Relaxed structures: Fe6BSi2

One point defect at a time was put into Fe6BSi2: B-on-Si antisite; Fe-on-Si antisite; Fe vacancy (14-fold site). The perfect cell has 27 atoms. Its lattice was held, and the atoms relaxed.

Fe6BSi2 (started in P31m), spin-polarized, relaxed in r2SCAN+rVV10:
{"group": "P-62m", "cell": {"a": 6.145, "c": 2.92}, "sites": [["B", "1a", 0, 0, 0], ["Fe", "3f", 0, 0.6153, 0], ["Fe", "3g", 0, 0.2427, 0.5], ["Si", "2d", "1/3", "2/3", 0.5]]}

A neutral B-on-Si antisite in Fe6BSi2 (P31m), 27-atom cell, spin-polarized, relaxed in r2SCAN:
{"group": "R3", "cell": {"a": 10.666, "c": 8.787}, "sites": [["B", "3a", 0, 0, 0.3344], ["B", "9b", 0.0015, 0.6634, 0.8332], ["Fe", "9b", 0.0695, 0.1869, 0.1706], ["Fe", "9b", 0.0722, 0.1877, 0.4964], ["Fe", "9b", 0.0833, 0.2121, 0.8337], ["Fe", "9b", 0.1608, 0.7476, 0.6637], ["Fe", "9b", 0.1618, 0.751, 0.3348], ["Fe", "9b", 0.1687, 0.7486, 0.0008], ["Si", "3a", 0, 0, 0.6779], ["Si", "3a", 0, 0, 0.9887], ["Si", "9b", 0.0012, 0.3342, 0.3331]]}

A neutral B-on-Si antisite in Fe6BSi2 (P31m), 27-atom cell, spin-polarized, relaxed in PBEsol:
{"group": "R3", "cell": {"a": 10.599, "c": 8.64}, "sites": [["B", "3a", 0, 0, 0.3334], ["B", "9b", 0.0015, 0.6724, 0.1665], ["Fe", "9b", 0.0694, 0.1894, 0.1709], ["Fe", "9b", 0.07, 0.1871, 0.4957], ["Fe", "9b", 0.0814, 0.213, 0.8335], ["Fe", "9b", 0.1612, 0.7503, 0.3357], ["Fe", "9b", 0.1613, 0.748, 0.6606], ["Fe", "9b", 0.1679, 0.7476, 0.0032], ["Si", "3a", 0, 0, 0.6797], ["Si", "3a", 0, 0, 0.9888], ["Si", "9b", 0.0012, 0.3337, 0.3331]]}

A neutral B-on-Si antisite in Fe6BSi2 (P31m), 27-atom cell, spin-polarized, relaxed in r2SCAN+rVV10:
{"group": "R3", "cell": {"a": 10.644, "c": 8.759}, "sites": [["B", "3a", 0, 0, 0.3344], ["B", "9b", 0.0016, 0.6635, 0.8332], ["Fe", "9b", 0.0696, 0.1874, 0.1705], ["Fe", "9b", 0.0721, 0.1879, 0.4964], ["Fe", "9b", 0.0831, 0.2121, 0.8337], ["Fe", "9b", 0.161, 0.7477, 0.6636], ["Fe", "9b", 0.162, 0.751, 0.3349], ["Fe", "9b", 0.1687, 0.7485, 0.0009], ["Si", "3a", 0, 0, 0.678], ["Si", "3a", 0, 0, 0.9887], ["Si", "9b", 0.0011, 0.3341, 0.3331]]}

A neutral Fe-on-Si antisite in Fe6BSi2 (P31m), 27-atom cell, spin-polarized, relaxed in r2SCAN:
{"group": "R3", "cell": {"a": 10.666, "c": 8.787}, "sites": [["B", "9b", 0.0062, 0.6691, 0.4983], ["Fe", "3a", 0, 0, 0.3592], ["Fe", "9b", 0.0715, 0.1951, 0.8314], ["Fe", "9b", 0.0822, 0.2103, 0.1681], ["Fe", "9b", 0.086, 0.2231, 0.5006], ["Fe", "9b", 0.1586, 0.747, 0.998], ["Fe", "9b", 0.1627, 0.745, 0.327], ["Fe", "9b", 0.1636, 0.7469, 0.671], ["Si", "3a", 0, 0, 0.0127], ["Si", "3a", 0, 0, 0.6442], ["Si", "9b", 0.0009, 0.3357, 0.6669]]}

A neutral Fe-on-Si antisite in Fe6BSi2 (P31m), 27-atom cell, spin-polarized, relaxed in PBEsol (doubtful):
{"group": "R3", "cell": {"a": 10.599, "c": 8.64}, "sites": [["B", "9b", 0.0062, 0.6707, 0.5002], ["Fe", "3a", 0, 0, 0.3357], ["Fe", "9b", 0.0691, 0.1877, 0.8336], ["Fe", "9b", 0.0799, 0.2182, 0.4928], ["Fe", "9b", 0.0805, 0.2148, 0.1734], ["Fe", "9b", 0.162, 0.7477, 0.9966], ["Fe", "9b", 0.1626, 0.7468, 0.6753], ["Fe", "9b", 0.1633, 0.7445, 0.3283], ["Si", "3a", 0, 0, 0.0304], ["Si", "3a", 0, 0, 0.633], ["Si", "9b", 0.0063, 0.3362, 0.6667]]}

A neutral Fe-on-Si antisite in Fe6BSi2 (P31m), 27-atom cell, spin-polarized, relaxed in r2SCAN+rVV10:
{"group": "R3", "cell": {"a": 10.644, "c": 8.759}, "sites": [["B", "9b", 0.0063, 0.6691, 0.4983], ["Fe", "3a", 0, 0, 0.3593], ["Fe", "9b", 0.0715, 0.195, 0.8313], ["Fe", "9b", 0.082, 0.2101, 0.1682], ["Fe", "9b", 0.0858, 0.2229, 0.5005], ["Fe", "9b", 0.1588, 0.7471, 0.9979], ["Fe", "9b", 0.1629, 0.7452, 0.327], ["Fe", "9b", 0.1637, 0.747, 0.6711], ["Si", "3a", 0, 0, 0.0127], ["Si", "3a", 0, 0, 0.6442], ["Si", "9b", 0.001, 0.3358, 0.6669]]}

A neutral Fe vacancy (14-fold site) in Fe6BSi2 (P31m), 27-atom cell, spin-polarized, relaxed in r2SCAN:
26
Lattice="-3.0789 5.3328 2.9291 -3.0789 -5.3328 2.9291 6.1578 0 2.9291" pbc="T T T"
B 0.082 0 1.48
Si -3.092 -1.752 2.947
Si 3.02 -1.7 2.92
Fe -0.69 -1.271 2.933
Fe -0.69 1.271 2.933
Si 3.02 1.7 2.92
Si -3.092 1.752 2.947
Fe -1.904 -3.284 4.397
Fe 1.179 -2.045 4.398
Fe -2.315 0 4.399
B 0.077 0 4.398
Fe 3.823 0 4.399
Fe 1.179 2.045 4.398
Fe -1.904 3.284 4.397
Si -3.098 -1.767 5.85
Fe -0.754 -1.313 5.849
Fe -4.683 0 5.822
Fe -0.754 1.313 5.849
Si -3.098 1.767 5.85
Fe 2.316 -4.039 5.862
Fe 1.487 0 5.893
Fe 2.316 4.039 5.862
Fe 1.139 -2.088 7.317
Fe -2.341 0 7.304
B -0.02 0 7.31
Fe 1.139 2.088 7.317

A neutral Fe vacancy (14-fold site) in Fe6BSi2 (P31m), 27-atom cell, spin-polarized, relaxed in PBEsol:
26
Lattice="-3.0595 5.2993 2.8799 -3.0595 -5.2993 2.8799 6.1191 0 2.8799" pbc="T T T"
B 0.07 0 1.482
Si 3.032 -1.726 2.846
Si 3.032 1.726 2.846
Si -0.012 -3.519 2.888
Si -3.052 -1.762 2.911
Fe -0.724 -1.268 2.891
Fe -0.724 1.268 2.891
Si -3.052 1.762 2.911
Si -0.012 3.519 2.888
Fe -1.891 -3.318 4.339
Fe 1.215 -1.994 4.309
Fe -2.35 0 4.339
B 0.092 0 4.281
Fe 3.745 0 4.311
Fe 1.215 1.994 4.309
Fe -1.891 3.318 4.339
Fe -0.745 -1.295 5.726
Fe -4.655 0 5.724
Fe -0.745 1.295 5.726
Fe 2.303 -4.014 5.779
Fe 1.474 0 5.795
Fe 2.303 4.014 5.779
Fe 1.149 -2.063 7.192
Fe -2.363 0 7.188
B -0.055 0 7.193
Fe 1.149 2.063 7.192

A neutral Fe vacancy (14-fold site) in Fe6BSi2 (P31m), 27-atom cell, spin-polarized, relaxed in r2SCAN+rVV10:
26
Lattice="-3.0726 5.3219 2.9197 -3.0726 -5.3219 2.9197 6.1452 0 2.9197" pbc="T T T"
B 0.089 0 1.479
Si -3.086 -1.749 2.937
Si 3.01 -1.691 2.915
Fe -0.689 -1.271 2.923
Fe -0.689 1.271 2.923
Si -3.086 1.749 2.937
Si 3.01 1.691 2.915
Fe -1.897 -3.278 4.383
Fe 1.172 -2.048 4.385
Fe -2.309 0 4.383
B 0.081 0 4.38
Fe 3.818 0 4.389
Fe 1.172 2.048 4.385
Fe -1.897 3.278 4.383
Fe 2.31 -4.029 5.844
Si -3.092 -1.762 5.827
Fe -0.753 -1.312 5.831
Fe -4.67 0 5.801
Fe -0.753 1.312 5.831
Si -3.092 1.762 5.827
Fe 2.31 4.029 5.844
Fe 1.486 0 5.874
Fe 1.136 -2.085 7.293
Fe -2.339 0 7.28
B -0.02 0 7.288
Fe 1.136 2.085 7.293
